Relaxed surfaces of LaSbTe3 (Pnma)

Miller indices refer to the conventional cell with roughly a = 9.7 Å, b = 4.3 Å, c = 15.6 Å. A slab's termination, or an adsorbate's site, needn't be the most stable one. Unless it was free, the lattice is the bulk crystal's, which may come from another functional.

A (201) slab (12 La, 12 Sb and 36 Te atoms), relaxed in r2SCAN+rVV10 with the first 20 atoms held:
60
Lattice="4.5477 0 0 0 32.8161 0 0 0 27.8749" pbc="T T F"
Te 3.411 4.835 12.15
Te 3.411 30.609 12.103
Te 3.411 20.07 12.48
Te 3.411 24.757 12.673
Sb 3.411 7.561 12.976
Te 3.411 10.85 13.047
Te 1.137 16.677 13.114
La 3.411 14.134 13.261
Sb 1.137 32.255 13.267
La 1.137 22.511 13.875
La 3.411 27.92 14
La 1.137 3.481 14.614
Sb 3.411 18.176 14.608
Te 3.411 0.938 14.761
Te 1.137 6.765 14.828
Sb 1.137 10.054 14.899
Te 1.137 25.674 15.202
Te 1.137 30.361 15.394
Te 1.137 12.78 15.725
Te 1.137 19.822 15.772
Te 3.411 12.453 7.595
Te 3.411 3.213 8.037
Te 3.411 19.093 8.167
Te 3.411 7.219 8.317
Sb 3.411 21.872 8.367
Te 1.137 31.112 8.402
Te 3.411 25.948 8.539
Sb 1.137 14.162 8.647
La 3.411 29.164 9.291
La 1.137 5.147 9.501
Sb 3.411 0.908 9.622
La 3.411 10.162 9.88
Te 1.137 21.889 10.174
Te 3.411 15.881 10.3
La 1.137 18.445 10.421
Sb 1.137 25.26 10.436
Te 1.137 8.055 10.978
Te 1.137 12.64 11.006
Te 1.137 1.958 11.231
Te 1.137 27.888 11.517
Te 3.411 22.543 16.358
Te 3.411 15.656 16.644
Te 3.411 4.974 16.868
Te 3.411 9.56 16.897
Sb 3.411 25.171 17.438
La 3.411 31.986 17.454
Te 1.137 1.733 17.575
Te 3.411 28.542 17.7
La 1.137 7.453 17.995
Sb 1.137 16.707 18.253
La 3.411 12.468 18.374
La 1.137 21.267 18.584
Sb 3.411 3.452 19.228
Te 1.137 24.483 19.336
Te 3.411 19.319 19.473
Sb 1.137 28.559 19.508
Te 1.137 10.396 19.558
Te 1.137 31.337 19.707
Te 1.137 14.402 19.838
Te 1.137 5.161 20.28
